Relaxed structures from a DFT study of the reaction GaCH3(g) → GaCH3* (adsorption of a growth species) on clean AlAs(110)

They can include metastable forms and reference structures, such as a clean host or a free molecule. Learned potentials proposed many of the starting structures, and made any amorphous part.

A slab (Al30As30CGaH15), relaxed in r2SCAN+rVV10 with the first 24 atoms held:
77
Lattice="12.0183 0 0 0 11.331 0 0 0 27.5" pbc="T T F"
H 0 0.912 6
H 4.006 0.912 6
H 8.012 0.912 6
H 2.003 3.366 6.041
H 6.009 3.366 6.041
H 10.015 3.366 6.041
H 0 6.578 6
H 4.006 6.578 6
H 8.012 6.578 6
H 2.003 9.031 6.041
H 6.009 9.031 6.041
H 10.015 9.031 6.041
Al 0 0 7.29
Al 4.006 0 7.29
Al 8.012 0 7.29
As 2.003 4.249 7.29
As 6.009 4.249 7.29
As 10.015 4.249 7.29
Al 0 5.665 7.29
Al 4.006 5.665 7.29
Al 8.012 5.665 7.29
As 2.003 9.915 7.29
As 6.009 9.915 7.29
As 10.015 9.915 7.29
As 8.019 1.345 9.321
As 12.011 1.347 9.32
As 4.007 1.362 9.306
Al 1.992 2.761 9.269
Al 6.021 2.761 9.27
Al 10.014 2.767 9.273
As 4.006 7.007 9.303
As 8.018 7.008 9.326
As 12.014 7.008 9.326
Al 2.003 8.421 9.26
Al 6.009 8.421 9.259
Al 10.016 8.434 9.275
Al 4.006 5.541 11.243
As 1.99 4.138 11.306
As 6.023 4.138 11.306
As 10.016 4.121 11.332
Al 8.02 5.57 11.299
Al 12.012 5.571 11.299
As 10.016 9.843 11.311
As 2.002 9.855 11.27
As 6.012 9.855 11.269
Al 0.002 11.277 11.312
Al 4.007 11.284 11.282
Al 8.013 11.276 11.313
As 4.006 6.982 13.171
As 4.007 1.418 13.287
As 0.005 7.024 13.293
As 8.009 7.022 13.294
Al 2.041 8.406 13.267
Al 5.972 8.403 13.263
As 0.043 1.344 13.362
As 7.974 1.342 13.363
Al 10.017 2.746 13.433
Al 10.016 8.428 13.354
Al 2.018 2.869 13.456
Al 5.999 2.866 13.454
Al 4.002 10.889 14.786
Al 0.021 5.185 14.878
Al 7.998 5.182 14.877
Al 8.024 10.787 14.885
Al 12.009 10.789 14.882
Al 4.012 5.654 15.227
As 2.072 9.613 15.449
As 5.936 9.614 15.442
As 10.019 4.028 15.522
As 2.057 4.133 15.55
As 5.962 4.13 15.546
As 10.016 9.598 15.543
Ga 4.038 7.746 16.734
H 4.013 9.718 18.405
C 4.03 8.632 18.488
H 3.147 8.307 19.042
H 4.923 8.335 19.043

A slab (Al30As30CGaH15), relaxed in r2SCAN+rVV10 with the first 24 atoms held:
77
Lattice="12.0183 0 0 0 11.331 0 0 0 27.5" pbc="T T F"
H 0 0.912 6
H 4.006 0.912 6
H 8.012 0.912 6
H 2.003 3.366 6.041
H 6.009 3.366 6.041
H 10.015 3.366 6.041
H 0 6.578 6
H 4.006 6.578 6
H 8.012 6.578 6
H 2.003 9.031 6.041
H 6.009 9.031 6.041
H 10.015 9.031 6.041
Al 0 0 7.29
Al 4.006 0 7.29
Al 8.012 0 7.29
As 2.003 4.249 7.29
As 6.009 4.249 7.29
As 10.015 4.249 7.29
Al 0 5.665 7.29
Al 4.006 5.665 7.29
Al 8.012 5.665 7.29
As 2.003 9.915 7.29
As 6.009 9.915 7.29
As 10.015 9.915 7.29
As 0.007 1.347 9.32
As 3.999 1.347 9.32
As 8.012 1.361 9.307
Al 2.003 2.766 9.272
Al 5.999 2.761 9.269
Al 10.025 2.761 9.269
As 0.006 7.008 9.325
As 4.001 7.007 9.326
As 8.012 7.008 9.303
Al 2.003 8.433 9.275
Al 6.009 8.421 9.259
Al 10.015 8.421 9.258
Al 8.011 5.54 11.244
As 2.002 4.121 11.33
As 5.995 4.138 11.305
As 10.028 4.138 11.305
Al 0.007 5.57 11.297
Al 3.998 5.57 11.298
As 2.004 9.843 11.31
As 6.007 9.854 11.27
As 10.017 9.855 11.267
Al 0 11.275 11.31
Al 4.007 11.276 11.311
Al 8.011 11.284 11.285
As 8.01 6.983 13.172
As 8.012 1.416 13.29
As 4.008 7.022 13.291
As 12.015 7.022 13.291
Al 6.044 8.406 13.267
Al 9.978 8.402 13.258
As 4.046 1.345 13.359
As 11.98 1.341 13.359
Al 2.003 2.748 13.429
Al 2.003 8.428 13.351
Al 6.022 2.867 13.454
Al 10.006 2.863 13.451
Al 8.001 10.886 14.79
Al 4.026 5.186 14.879
Al 12.006 5.183 14.876
Al 0.009 10.785 14.88
Al 3.995 10.788 14.878
Al 8.022 5.648 15.221
As 6.071 9.61 15.448
As 9.94 9.612 15.436
As 2.007 4.027 15.522
As 9.972 4.127 15.548
As 2.002 9.599 15.541
As 6.064 4.136 15.55
Ga 8.072 7.731 16.75
C 8.066 8.596 18.521
H 7.201 9.249 18.633
H 8.973 9.179 18.673
H 8.017 7.815 19.285

A slab (Al30As30CGaH15), relaxed in r2SCAN+rVV10 with the first 24 atoms held:
77
Lattice="12.0183 0 0 0 11.331 0 0 0 27.5" pbc="T T F"
H 0 0.912 6
H 4.006 0.912 6
H 8.012 0.912 6
H 2.003 3.366 6.041
H 6.009 3.366 6.041
H 10.015 3.366 6.041
H 0 6.578 6
H 4.006 6.578 6
H 8.012 6.578 6
H 2.003 9.031 6.041
H 6.009 9.031 6.041
H 10.015 9.031 6.041
Al 0 0 7.29
Al 4.006 0 7.29
Al 8.012 0 7.29
As 2.003 4.249 7.29
As 6.009 4.249 7.29
As 10.015 4.249 7.29
Al 0 5.665 7.29
Al 4.006 5.665 7.29
Al 8.012 5.665 7.29
As 2.003 9.915 7.29
As 6.009 9.915 7.29
As 10.015 9.915 7.29
As 0.007 1.347 9.32
As 3.999 1.346 9.32
As 8.012 1.361 9.306
Al 2.003 2.766 9.272
Al 5.998 2.761 9.269
Al 10.026 2.761 9.269
As 0.006 7.008 9.326
As 4 7.007 9.326
As 8.012 7.008 9.303
Al 2.004 8.434 9.275
Al 6.009 8.421 9.26
Al 10.016 8.421 9.258
Al 8.011 5.539 11.242
As 2.003 4.12 11.331
As 5.995 4.138 11.305
As 10.028 4.138 11.305
Al 0.007 5.569 11.297
Al 3.998 5.57 11.298
As 2.005 9.843 11.31
As 6.008 9.854 11.271
As 10.018 9.856 11.266
Al 0.001 11.275 11.311
Al 4.008 11.277 11.313
Al 8.012 11.285 11.284
As 8.01 6.981 13.169
As 8.012 1.417 13.289
As 4.009 7.023 13.291
As 12.016 7.022 13.29
Al 6.044 8.405 13.269
Al 9.977 8.401 13.255
As 4.047 1.344 13.362
As 11.979 1.339 13.362
Al 2.004 2.746 13.432
Al 2.003 8.429 13.351
Al 6.022 2.869 13.456
Al 10.006 2.863 13.452
Al 7.999 10.885 14.785
Al 4.027 5.187 14.878
Al 12.009 5.183 14.875
Al 0.012 10.783 14.883
Al 3.997 10.787 14.881
Al 8.025 5.652 15.222
As 9.938 9.612 15.434
As 2.009 4.027 15.523
As 6.066 4.14 15.55
As 9.974 4.129 15.545
As 2.004 9.596 15.543
As 6.073 9.609 15.452
Ga 8.094 7.747 16.73
H 7.826 9.671 18.439
C 8.11 8.621 18.489
H 9.114 8.548 18.912
H 7.412 8.097 19.147
